Relaxed point defects in Ba5Sc6O14 (Cmc21)

Each is one defect in a periodic cell, named by the atoms that it adds and removes. Nearby atoms may have rearranged, and its site needn't be the most stable one. Unless it was free, the lattice is the bulk crystal's, which may come from another functional.

One interstitial Al atom (AlBa20O56Sc24, charge +2, atomic moments summing to 0.4 μB), loosely relaxed in r2SCAN:
101
Lattice="0 -12.1874 0 12.9332 0 0 6.4666 -6.0937 11.6644" pbc="T T T"
Ba 0.083 -12.015 0.058
Ba 5.873 -6.179 0.062
Ba 1.799 -8.224 0.525
Ba 11.198 -8.182 0.521
Ba 4.647 -2.049 0.611
Ba 8.277 -1.477 0.707
Al 8.42 -4.537 0.915
O 6.427 -11.91 1.214
O 12.958 -6.065 1.173
O 6.848 -3.84 1.363
O 12.899 -9.852 1.543
O 8.608 -6.135 1.644
O 6.34 -8.2 1.674
O 2.484 -12.698 1.847
O 3.825 -6.565 1.8
O 10.346 -12.666 1.944
O 9.646 -3.625 1.874
O 12.805 -2.543 1.92
O 3.467 -9.621 2.016
O 9.342 -9.422 1.985
O 2.978 -3.537 1.979
Sc 8.066 -8.019 2.605
Sc 1.7 -2.151 2.72
Sc 4.643 -8.19 2.782
Sc 11.035 -2.212 2.759
Sc 2.907 -11.188 3.108
Sc 9.913 -11.045 3.069
Sc 12.959 -5.871 3.128
Sc 3.448 -5.105 3.122
Sc 6.418 -11.781 3.169
Sc 6.522 -3.562 3.357
O 6.428 -13.806 3.55
Sc 12.892 -9.68 3.468
Sc 9.336 -5.294 3.467
O 12.916 -7.736 3.832
O 8.256 -11.523 4.024
O 11.241 -5.256 4.001
O 4.621 -11.505 4.082
O 14.659 -5.353 4.082
O 4.92 -4.304 4.229
O 8.742 -7.049 4.26
O 14.47 -10.469 4.382
O 11.231 -10.337 4.386
O 8.06 -4.115 4.448
O 10.942 -14.087 4.65
O 14.895 -14.032 4.628
O 4.33 -7.728 4.662
Ba 4.451 -13.759 5.469
Ba 8.447 -13.774 5.49
Ba 10.953 -7.599 5.622
Ba 14.883 -7.642 5.662
Ba 6.365 -6.211 5.841
Ba 12.911 -12.358 5.871
Ba 4.659 -10.044 6.333
Ba 8.336 -10.233 6.397
Ba 11.163 -3.985 6.383
Ba 14.765 -3.985 6.368
O 6.513 -12.239 6.941
O 12.943 -6.167 7.013
O 6.59 -8.43 7.202
O 12.955 -14.513 7.268
O 9.28 -14.893 7.727
O 10.198 -11.831 7.714
O 9.411 -5.759 7.734
O 16.623 -5.73 7.692
O 16.629 -14.836 7.763
O 15.808 -11.765 7.834
O 10.149 -8.8 7.794
O 15.783 -8.788 7.943
O 6.5 -4.441 7.87
O 13.043 -10.504 8.083
Sc 8.327 -16.459 8.563
Sc 17.62 -16.394 8.57
Sc 11.164 -10.315 8.624
Sc 14.845 -10.331 8.795
Sc 9.768 -13.376 8.877
Sc 6.476 -12.33 8.91
Sc 16.116 -13.346 8.967
Sc 9.682 -7.271 8.979
Sc 16.344 -7.196 8.989
Sc 12.968 -6.228 8.974
Sc 6.58 -8.469 9.133
Sc 12.917 -14.579 9.172
O 12.914 -16.515 9.537
O 6.578 -10.423 9.477
O 8.135 -12.908 9.897
O 17.769 -12.844 9.966
O 11.347 -6.856 10.002
O 14.672 -6.7 9.969
O 11.224 -13.996 10.099
O 14.572 -13.961 10.109
O 17.893 -7.805 10.111
O 8.179 -7.858 10.156
O 8.493 -16.486 10.513
O 17.374 -16.396 10.513
O 10.887 -10.335 10.568
O 15.148 -10.431 10.865
Ba 14.89 -16.406 11.307
Ba 10.975 -16.637 11.401
Ba 8.482 -10.592 11.371
Ba 17.837 -10.397 11.486

One interstitial Zn atom (Ba20O56Sc24Zn, charge +2), loosely relaxed in r2SCAN:
101
Lattice="0 -12.1874 0 12.9332 0 0 6.4666 -6.0937 11.6644" pbc="T T T"
Ba 0.617 -12.236 0.113
Ba 6.458 -5.936 0.065
Ba 4.663 -2.134 0.535
Ba 8.208 -2.086 0.503
Ba 1.754 -8.211 0.593
Ba 11.083 -7.741 0.669
Zn 11.004 -10.739 0.859
O 6.435 -12.134 1.186
O 12.93 -5.889 1.183
O 12.705 -9.966 1.437
O 10.363 -12.393 1.621
O 6.491 -3.766 1.555
O 3.813 -6.529 1.843
O 2.678 -12.598 1.874
O 6.548 -8.336 1.916
O 3.528 -9.556 1.962
O 9.618 -9.645 1.998
O 9.163 -6.526 1.984
O 2.967 -3.48 2.003
O 10.015 -3.332 1.967
O 12.995 -2.002 2.013
Sc 11.14 -1.802 2.568
Sc 4.719 -8.108 2.708
Sc 8.331 -8.201 2.782
Sc 1.868 -2.018 2.816
Sc 6.429 -11.982 3.144
Sc 3.043 -11.075 3.131
Sc 12.962 -5.777 3.136
Sc 3.487 -5.032 3.128
Sc 9.519 -4.903 3.105
Sc 9.959 -11.291 3.41
Sc 12.858 -9.666 3.401
Sc 6.491 -3.601 3.479
O 12.924 -7.714 3.632
O 6.45 -13.845 3.838
O 4.735 -11.423 4.094
O 8.109 -11.369 4.075
O 14.679 -5.311 4.082
O 11.246 -5.212 4.056
O 10.667 -13.11 4.268
O 14.488 -10.376 4.275
O 4.896 -4.375 4.381
O 8.164 -4.231 4.401
O 11.294 -10.211 4.467
O 4.474 -7.881 4.63
O 14.963 -13.96 4.728
O 8.425 -7.94 4.693
Ba 10.9 -7.655 5.501
Ba 14.934 -7.632 5.526
Ba 8.442 -13.707 5.622
Ba 4.481 -13.694 5.65
Ba 12.962 -12.304 5.843
Ba 6.453 -6.272 5.908
Ba 8.264 -10.079 6.414
Ba 4.646 -10.036 6.367
Ba 14.746 -3.964 6.394
Ba 11.093 -4.169 6.497
O 6.475 -12.261 7.016
O 12.913 -6.178 6.966
O 12.8 -14.525 7.21
O 6.458 -8.429 7.331
O 10.052 -11.857 7.738
O 15.775 -11.819 7.687
O 9.27 -5.748 7.744
O 9.287 -14.913 7.794
O 10.154 -8.793 7.75
O 15.733 -8.737 7.789
O 16.583 -5.704 7.788
O 16.563 -14.87 7.871
O 12.94 -10.539 7.861
O 6.418 -4.392 8.019
Sc 8.27 -16.426 8.632
Sc 11.119 -10.362 8.573
Sc 14.754 -10.317 8.573
Sc 17.532 -16.403 8.715
Sc 9.668 -7.289 8.922
Sc 12.968 -6.253 8.93
Sc 9.777 -13.384 8.962
Sc 16.033 -13.305 8.97
Sc 6.466 -12.347 8.975
Sc 16.292 -7.25 8.983
Sc 12.874 -14.57 9.146
Sc 6.526 -8.526 9.24
O 12.882 -16.526 9.478
O 6.548 -10.464 9.591
O 11.316 -6.83 9.924
O 8.099 -13 9.974
O 17.699 -12.829 9.959
O 14.626 -6.749 9.958
O 14.495 -13.896 10.11
O 11.266 -13.976 10.158
O 8.219 -7.915 10.159
O 17.803 -7.902 10.165
O 10.961 -10.391 10.522
O 14.969 -10.354 10.518
O 8.54 -16.481 10.58
O 17.197 -16.393 10.697
Ba 17.45 -10.408 11.332
Ba 10.98 -16.682 11.39
Ba 8.51 -10.657 11.414
Ba 14.616 -16.535 11.486

One interstitial Zn atom (Ba20O56Sc24Zn), loosely relaxed in r2SCAN:
101
Lattice="0 -12.1874 0 12.9332 0 0 6.4666 -6.0937 11.6644" pbc="T T T"
Ba 6.532 -5.97 0.058
Ba 1.77 -8.143 0.545
Ba 4.735 -2.15 0.505
Ba 8.249 -2.2 0.506
Ba 11.04 -8.194 0.601
O 6.439 -12.206 1.161
O 12.881 -5.988 1.237
O 12.92 -9.8 1.474
O 10.037 -12.504 1.575
O 6.479 -3.809 1.57
O 2.96 -12.398 1.756
O 9.118 -6.493 1.846
O 3.584 -9.4 1.939
O 3.642 -6.36 1.895
O 2.813 -3.337 1.878
O 12.928 -1.503 1.853
O 9.338 -9.584 2.042
O 6.439 -7.96 1.974
O 10.067 -3.419 1.991
Sc 1.855 -1.687 2.449
Sc 11.069 -1.748 2.535
Sc 4.636 -7.899 2.736
Sc 8.246 -8.08 2.766
Sc 6.413 -12.028 3.114
Sc 3.097 -10.916 3.084
Sc 9.461 -4.984 3.094
Sc 3.29 -4.841 3.116
Sc 9.873 -11.239 3.207
Sc 12.84 -5.839 3.195
Sc 12.906 -9.691 3.405
Sc 6.414 -3.64 3.49
O 6.373 -13.884 3.838
O 12.963 -7.757 3.777
O 4.742 -11.401 4.073
O 8.063 -11.418 4.057
O 11.031 -5.594 4.114
O 14.598 -5.332 4.145
O 10.601 -13.042 4.23
Zn 13.093 -2.989 4.169
O 14.539 -10.408 4.315
O 14.771 -14.043 4.442
O 11.255 -10.239 4.363
O 4.732 -4.258 4.373
O 8.079 -4.283 4.388
O 4.465 -7.899 4.685
O 8.386 -7.904 4.712
Ba 4.295 -13.698 5.509
Ba 8.424 -13.722 5.544
Ba 10.894 -7.789 5.533
Ba 14.932 -7.675 5.539
Ba 12.701 -12.287 5.876
Ba 6.469 -6.333 5.902
Ba 4.693 -10.084 6.364
Ba 8.273 -10.113 6.355
Ba 11.052 -4.264 6.444
Ba 14.715 -4.165 6.548
O 6.481 -12.261 6.984
O 12.907 -6.206 7.037
O 12.813 -14.596 7.282
O 6.494 -8.467 7.38
O 9.306 -14.926 7.725
O 16.535 -14.876 7.749
O 10.245 -11.906 7.669
O 15.806 -11.856 7.659
O 12.949 -10.404 7.801
O 10.057 -8.848 7.824
O 15.8 -8.82 7.76
O 9.228 -5.792 7.753
O 16.545 -5.756 7.753
O 6.443 -4.439 7.909
Sc 14.775 -10.359 8.537
Sc 8.268 -16.421 8.589
Sc 17.551 -16.403 8.579
Sc 11.147 -10.348 8.581
Sc 9.861 -13.426 8.897
Sc 16.062 -13.354 8.937
Sc 6.475 -12.395 8.94
Sc 16.292 -7.319 8.947
Sc 9.553 -7.318 8.969
Sc 12.933 -6.325 8.996
Sc 12.926 -14.685 9.223
Sc 6.482 -8.586 9.306
O 12.988 -16.629 9.619
O 6.481 -10.533 9.639
O 8.175 -12.967 9.858
O 17.749 -12.983 9.927
O 14.599 -6.953 9.915
O 11.241 -6.877 9.922
O 14.536 -13.895 10.092
O 11.285 -14.045 10.153
O 8.13 -7.936 10.228
O 17.752 -7.914 10.174
O 8.476 -16.428 10.522
O 17.347 -16.411 10.51
O 14.972 -10.452 10.478
O 10.977 -10.436 10.516
Ba 10.923 -16.74 11.43
Ba 8.52 -10.703 11.379
Ba 17.423 -10.687 11.42
Ba 14.965 -16.862 11.525
Ba 19.321 -17.95 11.566

One interstitial Zn atom (Ba20O56Sc24Zn, charge -2), loosely relaxed in r2SCAN:
101
Lattice="0 -12.1874 0 12.9332 0 0 6.4666 -6.0937 11.6644" pbc="T T T"
Ba 0.013 -11.892 0.018
Ba 6.489 -5.901 0.032
Ba 1.768 -8.239 0.549
Ba 11.012 -8.22 0.496
Ba 4.724 -2.164 0.537
Ba 8.385 -2.111 0.563
O 6.572 -12.182 1.131
O 12.807 -6.267 1.076
O 12.838 -9.757 1.426
O 6.558 -3.77 1.541
O 3.007 -12.352 1.566
O 10.1 -12.631 1.843
O 9.189 -6.451 1.849
O 3.552 -6.315 1.92
O 9.23 -9.564 1.97
O 3.615 -9.414 1.954
O 6.408 -7.778 2.009
O 10.128 -3.414 1.98
O 2.868 -3.255 1.988
O 12.981 -12.88 2.477
Sc 1.882 -1.48 2.646
Sc 8.223 -7.988 2.734
Sc 4.574 -7.873 2.746
Sc 11.328 -1.875 2.776
Sc 12.747 -5.989 3.023
Sc 6.527 -12.021 3.094
Sc 9.855 -11.111 3.086
Sc 9.491 -4.913 3.096
Sc 3.137 -11.048 3.179
Sc 3.255 -4.793 3.194
Sc 12.89 -9.78 3.371
Sc 6.434 -3.642 3.465
O 6.404 -13.884 3.806
O 12.768 -7.855 3.771
Zn 13.619 -3.514 3.769
O 4.969 -11.224 4.006
O 8.191 -11.508 4.1
O 11.073 -5.509 4.109
O 14.468 -5.472 4.074
O 2.506 -12.709 4.249
O 11.255 -10.428 4.341
O 14.629 -10.074 4.279
O 4.798 -4.334 4.378
O 8.073 -4.279 4.382
O 10.865 -13.951 4.671
O 8.367 -7.923 4.68
O 4.431 -7.831 4.704
Ba 4.394 -13.701 5.542
Ba 14.837 -7.738 5.456
Ba 8.451 -13.759 5.572
Ba 10.858 -7.699 5.56
Ba 13.075 -12.457 5.672
Ba 6.403 -6.339 5.882
Ba 4.615 -10.076 6.321
Ba 11.196 -3.974 6.274
Ba 8.225 -10.129 6.355
Ba 14.76 -4.305 6.647
O 6.43 -12.223 7.01
O 12.89 -6.244 7.043
O 13.069 -14.56 7.343
O 6.403 -8.496 7.393
O 15.709 -11.913 7.648
O 9.983 -11.848 7.717
O 15.713 -8.831 7.748
O 9.337 -5.795 7.698
O 16.745 -5.827 7.741
O 16.564 -14.951 7.759
O 9.403 -14.913 7.752
O 12.884 -10.553 7.819
O 10.026 -8.843 7.808
O 6.535 -4.344 7.818
Sc 8.362 -16.44 8.531
Sc 14.711 -10.395 8.523
Sc 17.661 -16.431 8.566
Sc 11.067 -10.385 8.565
Sc 9.808 -13.381 8.943
Sc 16.015 -13.423 8.895
Sc 16.294 -7.353 8.925
Sc 6.459 -12.378 8.964
Sc 9.547 -7.309 8.959
Sc 12.884 -6.326 8.993
Sc 12.935 -14.668 9.264
Sc 6.436 -8.61 9.324
O 12.905 -16.621 9.616
O 6.499 -10.541 9.716
O 8.114 -13.024 9.908
O 17.694 -12.99 9.851
O 11.231 -6.929 9.941
O 14.615 -6.877 9.879
O 11.333 -13.874 10.134
O 14.607 -14.061 10.182
O 17.681 -7.999 10.213
O 8.046 -7.823 10.178
O 8.495 -16.464 10.47
O 17.406 -16.518 10.49
O 14.925 -10.48 10.46
O 10.896 -10.425 10.515
Ba 14.94 -16.79 11.382
Ba 17.373 -10.723 11.435
Ba 10.886 -16.814 11.515
Ba 8.458 -10.734 11.545

One interstitial Zn atom (Ba20O56Sc24Zn, charge -4, atomic moments summing to 0.9 μB), loosely relaxed in r2SCAN:
101
Lattice="0 -12.1874 0 12.9332 0 0 6.4666 -6.0937 11.6644" pbc="T T T"
Ba 0.047 -12.039 0.026
Ba 6.035 -5.746 0.131
Ba 11.284 -8.335 0.527
Ba 1.952 -8.162 0.545
Ba 8.273 -2.097 0.599
Ba 4.612 -1.976 0.562
O 6.387 -12.213 1.193
O 13.081 -6.081 1.197
O 6.383 -3.617 1.512
O 13.15 -9.942 1.576
O 3.78 -6.44 1.791
O 10.218 -12.567 1.857
O 2.782 -12.549 1.902
O 10.128 -3.466 1.944
O 9.439 -9.516 2
O 3.717 -9.444 1.987
O 2.871 -3.436 1.996
O 12.993 -1.832 1.992
O 9.653 -6.508 2.089
Sc 8.247 -7.892 2.69
Sc 11.166 -1.926 2.713
Sc 4.908 -7.912 2.81
O 6.559 -6.715 2.848
Sc 1.846 -1.899 2.796
Sc 6.452 -11.944 3.132
Sc 3.125 -10.976 3.083
Sc 9.891 -11.045 3.11
Sc 12.98 -5.955 3.143
Sc 3.426 -4.99 3.117
Sc 9.662 -4.922 3.21
Sc 6.472 -3.691 3.445
Sc 13.008 -9.779 3.486
O 6.456 -13.907 3.798
O 12.957 -7.827 3.809
O 8.226 -11.555 4.056
O 4.715 -11.546 4.104
O 14.666 -5.403 4.082
O 11.384 -5.249 4.166
O 11.366 -10.492 4.364
O 14.65 -10.41 4.399
O 4.792 -4.246 4.378
O 8.187 -4.202 4.391
O 10.957 -14.014 4.648
O 14.901 -14.02 4.739
O 8.597 -7.96 4.653
O 4.376 -7.845 4.676
Ba 8.478 -13.768 5.482
Ba 10.97 -7.666 5.544
Ba 4.464 -13.76 5.607
Ba 14.918 -7.693 5.668
Ba 6.544 -6.392 5.679
Ba 12.875 -12.451 5.946
Ba 4.645 -10.111 6.346
Ba 8.28 -10.096 6.271
Ba 14.675 -4.041 6.401
Ba 11.053 -4.032 6.46
O 6.58 -12.223 6.959
O 12.868 -6.172 6.994
O 12.812 -14.633 7.314
O 6.5 -8.498 7.324
O 10.224 -11.867 7.628
O 16.108 -11.853 7.687
O 12.943 -10.276 7.725
O 10.066 -8.789 7.744
O 9.227 -5.78 7.699
O 16.516 -15.012 7.775
O 9.143 -14.893 7.764
O 15.721 -8.969 7.787
O 16.355 -5.893 7.798
O 6.37 -4.55 7.852
Sc 11.142 -10.3 8.505
Sc 17.484 -16.592 8.602
Sc 8.186 -16.471 8.564
Sc 14.705 -10.635 8.635
Sc 9.771 -13.364 8.866
Sc 16.068 -13.433 8.929
Sc 6.483 -12.339 8.923
Sc 9.533 -7.294 8.935
Sc 16.129 -7.479 9.004
Sc 12.889 -6.228 8.964
Sc 12.945 -14.474 9.269
O 14.024 -12.704 9.306
Sc 6.391 -8.576 9.255
O 12.942 -16.541 9.543
O 6.328 -10.504 9.696
O 17.884 -13.184 9.809
O 8.177 -12.834 9.915
O 11.187 -6.792 9.906
O 14.477 -6.918 9.965
O 11.138 -14.027 10.113
O 17.749 -7.779 10.13
O 8.064 -7.919 10.16
O 10.81 -10.277 10.446
O 8.481 -16.5 10.491
O 15.04 -10.053 10.487
O 17.489 -16.628 10.554
Zn 14.721 -13.887 11.259
Ba 11.061 -16.602 11.391
Ba 17.211 -10.994 11.45
Ba 8.367 -10.572 11.426
Ba 14.959 -16.895 11.479

One interstitial Zn atom (Ba20O56Sc24Zn, charge -3, atomic moments summing to 0.4 μB), loosely relaxed in r2SCAN:
101
Lattice="0 -12.1874 0 12.9332 0 0 6.4666 -6.0937 11.6644" pbc="T T T"
Ba 6.537 -5.913 0.036
Ba 12.931 -11.924 0.058
Ba 10.997 -8.203 0.531
Ba 4.837 -2.13 0.508
Ba 1.729 -8.197 0.57
Ba 8.457 -2.102 0.554
O 6.62 -12.171 1.126
O 12.769 -6.243 1.135
O 12.819 -9.759 1.432
O 3.018 -12.343 1.546
O 6.673 -3.783 1.535
O 10.171 -12.64 1.807
O 9.091 -6.482 1.82
O 3.521 -6.29 1.916
O 3.062 -3.199 1.9
O 9.235 -9.602 1.991
O 3.562 -9.4 1.96
O 6.371 -7.841 1.985
O 10.149 -3.44 2.004
O 13.01 -12.87 2.566
Sc 1.918 -1.547 2.622
Sc 8.181 -8.04 2.731
Sc 4.534 -7.853 2.737
Sc 11.374 -1.903 2.788
Sc 6.53 -12.023 3.087
Sc 9.879 -11.162 3.099
Sc 12.734 -5.941 3.091
Sc 9.428 -4.945 3.066
Sc 3.123 -11.068 3.167
Sc 3.223 -4.715 3.2
Sc 12.88 -9.787 3.379
Sc 6.436 -3.644 3.449
O 6.392 -13.885 3.793
O 12.765 -7.854 3.777
Zn 13.631 -3.48 3.927
O 4.969 -11.217 3.976
O 8.196 -11.531 4.098
O 10.969 -5.587 4.087
O 14.502 -5.515 4.091
O 2.524 -12.733 4.223
O 14.619 -10.09 4.283
O 11.243 -10.416 4.358
O 4.824 -4.373 4.357
O 8.061 -4.278 4.392
O 10.812 -13.858 4.642
O 4.436 -7.863 4.7
O 8.322 -7.942 4.674
Ba 14.842 -7.748 5.446
Ba 4.372 -13.738 5.523
Ba 10.834 -7.733 5.547
Ba 8.425 -13.775 5.578
Ba 13.083 -12.465 5.618
Ba 6.378 -6.341 5.889
Ba 11.154 -3.967 6.207
Ba 4.613 -10.085 6.295
Ba 8.226 -10.132 6.356
Ba 14.72 -4.3 6.647
O 6.448 -12.219 7.014
O 12.848 -6.261 7.031
O 13.034 -14.536 7.348
O 6.392 -8.511 7.401
O 15.736 -11.913 7.645
O 9.974 -11.843 7.732
O 15.723 -8.839 7.74
O 9.283 -5.801 7.682
O 16.759 -5.83 7.738
O 9.386 -14.907 7.764
O 16.55 -14.947 7.776
O 12.896 -10.544 7.803
O 10.018 -8.846 7.819
O 6.522 -4.292 7.807
Sc 8.346 -16.434 8.541
Sc 14.724 -10.401 8.514
Sc 17.653 -16.426 8.575
Sc 11.08 -10.383 8.556
Sc 16.027 -13.411 8.908
Sc 16.289 -7.353 8.909
Sc 9.536 -7.294 8.949
Sc 9.809 -13.383 8.951
Sc 6.472 -12.37 8.971
Sc 12.879 -6.312 8.978
Sc 12.931 -14.658 9.262
Sc 6.431 -8.603 9.334
O 12.914 -16.612 9.617
O 6.523 -10.535 9.723
O 8.119 -13.018 9.92
O 17.71 -12.985 9.867
O 11.22 -6.887 9.92
O 14.608 -6.878 9.864
O 11.331 -13.876 10.145
O 14.608 -14.048 10.182
O 17.662 -8.002 10.207
O 8.03 -7.781 10.158
O 14.969 -10.485 10.447
O 8.486 -16.451 10.482
O 17.404 -16.513 10.503
O 10.938 -10.408 10.505
Ba 14.94 -16.797 11.381
Ba 10.873 -16.794 11.525
Ba 17.433 -10.709 11.464
Ba 8.505 -10.708 11.567

One interstitial Zn atom (Ba20O56Sc24Zn, charge -1, atomic moments summing to 0.4 μB), loosely relaxed in r2SCAN:
101
Lattice="0 -12.1874 0 12.9332 0 0 6.4666 -6.0937 11.6644" pbc="T T T"
Ba 6.488 -5.922 0.042
Ba 1.789 -8.236 0.545
Ba 11.041 -8.21 0.509
Ba 4.734 -2.168 0.531
Ba 8.344 -2.112 0.569
O 6.546 -12.182 1.146
O 12.841 -6.194 1.107
O 12.869 -9.772 1.443
O 3.011 -12.364 1.55
O 6.535 -3.78 1.558
O 10.032 -12.612 1.876
O 3.601 -6.367 1.888
O 9.19 -6.437 1.85
O 3.595 -9.454 1.981
O 9.267 -9.535 1.976
O 6.422 -7.841 2.002
O 10.167 -3.415 1.961
O 2.813 -3.298 1.997
O 12.967 -13.133 2.187
Sc 1.894 -1.508 2.546
Sc 8.238 -7.981 2.741
Sc 4.597 -7.929 2.75
Sc 11.245 -1.841 2.753
Sc 6.5 -12.012 3.105
Sc 9.828 -11.08 3.11
Sc 12.777 -5.989 3.055
Sc 3.291 -4.867 3.145
Sc 9.505 -4.908 3.092
Sc 3.103 -11.08 3.192
Sc 12.894 -9.752 3.386
Sc 6.431 -3.634 3.478
O 6.406 -13.876 3.813
O 12.791 -7.833 3.794
Zn 13.528 -3.495 3.822
O 4.911 -11.274 4.037
O 8.153 -11.457 4.108
O 11.098 -5.486 4.106
O 14.519 -5.433 4.081
O 2.414 -12.801 4.208
O 11.278 -10.449 4.338
O 14.609 -10.113 4.312
O 4.766 -4.307 4.369
O 8.091 -4.261 4.372
O 10.864 -13.895 4.666
O 8.392 -7.906 4.687
O 4.44 -7.823 4.702
Ba 4.401 -13.657 5.549
Ba 14.859 -7.74 5.488
Ba 8.448 -13.724 5.569
Ba 10.864 -7.665 5.591
Ba 13.041 -12.413 5.732
Ba 6.422 -6.331 5.884
Ba 4.637 -10.063 6.336
Ba 11.186 -3.959 6.287
Ba 8.23 -10.107 6.374
Ba 14.765 -4.314 6.652
O 6.42 -12.23 7.005
O 12.922 -6.231 7.047
O 13.077 -14.566 7.326
O 6.418 -8.47 7.396
O 15.714 -11.906 7.649
O 9.383 -14.901 7.74
O 16.566 -14.942 7.744
O 10.003 -11.843 7.715
O 9.353 -5.796 7.706
O 12.894 -10.54 7.81
O 10.045 -8.834 7.816
O 15.728 -8.83 7.765
O 16.702 -5.811 7.762
O 6.528 -4.389 7.857
Sc 8.368 -16.44 8.53
Sc 14.716 -10.39 8.53
Sc 17.646 -16.423 8.575
Sc 11.082 -10.379 8.568
Sc 9.809 -13.38 8.938
Sc 16.015 -13.422 8.896
Sc 16.288 -7.346 8.947
Sc 6.453 -12.382 8.959
Sc 9.556 -7.309 8.973
Sc 12.892 -6.324 9.001
Sc 12.939 -14.669 9.255
Sc 6.44 -8.6 9.323
O 12.921 -16.62 9.615
O 6.483 -10.536 9.698
O 8.117 -13.007 9.907
O 17.694 -12.99 9.858
O 14.61 -6.88 9.904
O 11.241 -6.93 9.95
O 11.33 -13.886 10.125
O 14.601 -14.048 10.175
O 17.692 -7.989 10.221
O 8.071 -7.873 10.199
O 8.517 -16.453 10.468
O 17.387 -16.483 10.5
O 14.916 -10.475 10.469
O 10.904 -10.431 10.519
Ba 14.932 -16.783 11.408
Ba 17.347 -10.725 11.399
Ba 10.904 -16.813 11.516
Ba 8.475 -10.735 11.47
Ba 6.486 -17.952 11.594

One interstitial Zn atom (Ba20O56Sc24Zn, charge +1, atomic moments summing to 0.5 μB), relaxed in r2SCAN:
101
Lattice="0 -12.1874 0 12.9332 0 0 6.4666 -6.0937 11.6644" pbc="T T T"
Ba 6.467 -5.943 0.035
Ba 1.817 -8.159 0.538
Ba 11.113 -8.158 0.54
Ba 4.671 -2.126 0.559
Ba 8.261 -2.128 0.558
O 6.465 -12.144 1.167
O 12.932 -5.987 1.236
O 12.931 -9.812 1.442
O 6.466 -3.784 1.563
O 12.932 -1.713 1.738
O 2.844 -12.537 1.837
O 10.086 -12.536 1.837
O 3.726 -6.441 1.838
O 9.202 -6.442 1.839
O 3.611 -9.497 1.92
O 9.319 -9.497 1.921
O 6.465 -7.949 1.921
O 2.83 -3.412 1.987
O 10.101 -3.411 1.986
Sc 1.761 -1.84 2.585
Sc 11.169 -1.839 2.585
Sc 4.67 -7.986 2.717
Sc 8.259 -7.986 2.718
Sc 6.465 -12.014 3.121
Sc 3.099 -11.01 3.075
Sc 9.831 -11.009 3.076
Sc 3.39 -4.957 3.114
Sc 9.54 -4.956 3.113
Sc 12.932 -5.861 3.198
Sc 12.931 -9.713 3.358
Sc 6.465 -3.641 3.484
O 12.931 -7.79 3.749
O 6.465 -13.879 3.818
O 4.767 -11.438 4.062
O 8.163 -11.437 4.063
O 11.15 -5.495 4.126
O 14.714 -5.495 4.127
O 11.297 -10.371 4.316
O 14.566 -10.371 4.315
O 4.786 -4.261 4.386
O 8.145 -4.26 4.386
O 11.188 -13.836 4.578
O 14.676 -13.835 4.578
O 4.494 -7.911 4.664
O 8.435 -7.912 4.666
Zn 12.933 -2.546 4.854
Ba 4.354 -13.749 5.482
Ba 8.575 -13.749 5.484
Ba 10.921 -7.797 5.521
Ba 14.941 -7.798 5.521
Ba 6.464 -6.316 5.935
Ba 12.93 -11.997 6.032
Ba 4.672 -10.103 6.367
Ba 8.26 -10.103 6.368
Ba 11.03 -4.326 6.486
Ba 14.836 -4.327 6.488
O 12.933 -14.63 7.013
O 6.468 -12.251 6.97
O 12.932 -6.305 6.996
O 6.465 -8.47 7.371
O 9.338 -14.872 7.726
O 16.529 -14.872 7.726
O 10.282 -11.826 7.665
O 15.587 -11.826 7.665
O 10.008 -8.791 7.815
O 15.857 -8.791 7.814
O 9.197 -5.752 7.762
O 16.671 -5.753 7.761
O 12.933 -10.129 7.879
O 6.467 -4.327 7.889
Sc 8.278 -16.356 8.595
Sc 17.59 -16.356 8.595
Sc 11.107 -10.248 8.623
Sc 14.759 -10.249 8.622
Sc 9.856 -13.345 8.881
Sc 16.012 -13.344 8.881
Sc 6.468 -12.391 8.926
Sc 12.934 -14.689 9.012
Sc 9.529 -7.272 8.982
Sc 16.338 -7.273 8.981
Sc 12.934 -6.387 8.951
Sc 6.467 -8.586 9.3
O 12.935 -16.627 9.42
O 6.469 -10.532 9.628
O 8.168 -12.953 9.867
O 17.7 -12.952 9.868
O 11.244 -6.881 9.925
O 14.623 -6.882 9.924
O 11.359 -14.012 10.01
O 14.509 -14.01 10.01
O 8.101 -7.902 10.217
O 17.765 -7.905 10.218
O 8.518 -16.43 10.526
O 17.348 -16.429 10.525
O 10.918 -10.408 10.547
O 14.95 -10.408 10.546
Ba 10.976 -16.711 11.364
Ba 14.891 -16.713 11.365
Ba 8.46 -10.666 11.426
Ba 17.409 -10.663 11.425
Ba 6.466 -18.008 11.582
